Relaxed point defects in RbK2In2Tl2I7 (R-3m)

Each is one defect in a periodic cell, named by the atoms that it adds and removes. Nearby atoms may have rearranged, and its site needn't be the most stable one. Unless it was free, the lattice is the bulk crystal's, which may come from another functional.

One interstitial H atom (HI28In8K8Rb4Tl8, charge +1), loosely relaxed in r2SCAN:
57
Lattice="-10.0411 0 0 -5.0205 -8.6958 0 -5.0205 -2.8986 28.7054" pbc="T T T"
I -5.091 -6.035 2.148
I -7.75 -1.416 2.198
I -2.3 -1.352 2.239
I -10.048 -5.809 2.275
H -4.99 -2.943 3.136
In -12.716 -7.32 3.912
In -7.42 -7.284 4.02
In -10.024 -2.796 4.058
In -4.998 -2.887 4.833
I -10.073 -9.035 6.03
I -12.87 -4.185 6.09
I -7.179 -4.151 6.11
I -15.048 -8.689 6.246
Tl -9.983 -5.721 8.244
Tl -7.592 -1.384 8.346
Tl -2.483 -1.401 8.316
Tl -5.008 -5.895 8.361
I -12.345 -7.122 10.146
I -7.647 -7.162 10.184
I -10.047 -2.976 10.184
I -5.007 -2.886 10.218
K -15.066 -8.685 12.351
K -10.038 -8.715 12.407
K -12.565 -4.329 12.406
K -7.52 -4.329 12.403
I -17.551 -10.132 14.34
I -12.575 -10.128 14.328
I -15.06 -5.823 14.324
I -10.038 -5.792 14.341
K -12.547 -7.248 16.473
K -7.533 -7.245 16.482
K -10.038 -2.907 16.484
K -5.017 -2.903 16.456
I -15.06 -8.7 18.465
I -10.049 -8.715 18.455
I -12.571 -4.353 18.457
I -7.508 -4.339 18.461
Tl -17.549 -10.131 20.496
Tl -12.52 -10.126 20.511
Tl -15.028 -5.781 20.516
Tl -10.01 -5.784 20.472
I -7.58 -7.26 22.489
I -12.502 -7.235 22.501
I -10.062 -2.951 22.48
I -5.022 -2.903 22.525
In -15.085 -8.728 24.377
In -10.053 -8.711 24.44
In -12.553 -4.375 24.43
In -7.58 -4.388 24.405
I -17.468 -10.105 26.438
I -12.632 -10.131 26.404
I -15.082 -5.888 26.385
I -10.027 -5.789 26.499
Rb -5.019 -2.921 28.371
Rb -12.576 -7.259 28.601
Rb -7.534 -7.239 28.669
Rb -10.029 -2.924 28.685

One interstitial H atom (HI28In8K8Rb4Tl8, charge -1), relaxed in r2SCAN:
57
Lattice="-10.0411 0 0 -5.0205 -8.6958 0 -5.0205 -2.8986 28.7054" pbc="T T T"
Rb -15.015 -8.671 0.029
Rb -5.014 -0.004 0.012
I -10.06 -5.783 2.074
I -5.029 -5.738 2.089
I -7.497 -1.516 2.087
I -2.467 -1.423 2.104
In -7.522 -7.039 4.063
In -9.897 -2.963 4.08
In -5.04 -2.906 4.114
In -12.6 -7.308 4.98
I -12.499 -4.103 6.042
I -15.439 -8.871 6.09
I -9.742 -8.762 6.067
I -7.429 -4.273 6.148
H -12.608 -7.308 7.129
Tl -4.673 -6.076 8.019
Tl -7.59 -1.005 7.998
Tl -10.512 -6.08 8.052
Tl -2.576 -1.518 8.385
I -7.502 -7.267 10.244
I -10.025 -2.871 10.26
I -5.055 -2.916 10.296
I -12.571 -7.261 10.597
K -7.55 -4.369 12.177
K -15.141 -8.745 12.347
K -9.956 -8.739 12.311
K -12.544 -4.258 12.307
I -10.01 -5.781 14.396
I -5.042 -5.775 14.392
I -7.52 -1.484 14.393
I -17.568 -10.145 14.493
K -12.541 -7.244 16.355
K -7.523 -7.215 16.423
K -10.008 -2.911 16.42
K -5.043 -2.911 16.416
I -15.04 -8.687 18.46
I -10.049 -8.691 18.46
I -12.55 -4.359 18.459
I -7.533 -4.351 18.501
Tl -17.538 -10.119 20.453
Tl -12.52 -10.114 20.487
Tl -15.022 -5.779 20.487
Tl -10.024 -5.78 20.49
I -7.521 -7.273 22.46
I -12.548 -7.249 22.494
I -10.054 -2.88 22.459
I -4.997 -2.885 22.458
In -15.084 -8.719 24.475
In -10.047 -8.718 24.475
In -12.565 -4.353 24.474
In -7.538 -4.36 24.452
I -10.009 -5.763 26.346
I -12.523 -10.178 26.365
I -17.547 -10.126 26.383
I -15.063 -5.751 26.357
Rb -12.556 -7.259 28.623
Rb -7.534 -7.221 28.695

One interstitial H atom (HI28In8K8Rb4Tl8, atomic moments summing to 0.6 μB), loosely relaxed in r2SCAN:
57
Lattice="-10.0411 0 0 -5.0205 -8.6958 0 -5.0205 -2.8986 28.7054" pbc="T T T"
Rb -7.536 -4.353 0.043
Rb -2.543 -4.335 0.068
Rb -5.022 -0.055 0.065
I -2.321 -1.346 2.137
I -5.036 -5.954 2.223
I -7.687 -1.387 2.2
I -10.065 -5.821 2.253
H -4.864 -2.744 3.313
In -12.62 -7.298 4.053
In -7.461 -7.316 4.066
In -10.061 -2.794 4.067
In -5.041 -2.939 5.079
I -7.67 -4.402 6.114
I -12.501 -4.297 6.148
I -15.048 -8.681 6.214
I -9.99 -8.727 6.176
Tl -10.092 -5.842 8.189
Tl -5.05 -5.798 8.172
Tl -7.561 -1.478 8.186
Tl -2.483 -1.451 8.226
I -12.566 -7.247 10.21
I -7.529 -7.205 10.21
I -10.012 -2.932 10.22
I -5.009 -2.887 10.24
K -15.073 -8.705 12.238
K -10.034 -8.675 12.268
K -12.545 -4.353 12.27
K -7.512 -4.338 12.281
I -17.553 -10.137 14.317
I -12.56 -10.128 14.309
I -15.055 -5.813 14.307
I -10.027 -5.786 14.335
K -12.559 -7.248 16.39
K -7.515 -7.247 16.415
K -10.028 -2.895 16.419
K -5.017 -2.895 16.359
I -15.051 -8.701 18.448
I -10.055 -8.713 18.397
I -12.576 -4.351 18.402
I -7.497 -4.337 18.422
Tl -10.017 -5.776 20.44
Tl -17.563 -10.136 20.476
Tl -12.513 -10.125 20.506
Tl -15.025 -5.782 20.51
I -7.598 -7.256 22.471
I -12.483 -7.221 22.492
I -10.073 -2.951 22.469
I -5.023 -2.911 22.515
In -15.078 -8.717 24.447
In -10.056 -8.721 24.507
In -12.564 -4.374 24.499
In -7.59 -4.397 24.472
I -17.456 -10.083 26.437
I -12.629 -10.13 26.422
I -15.081 -5.863 26.424
I -10.045 -5.802 26.485
Rb -10.008 -11.567 28.481
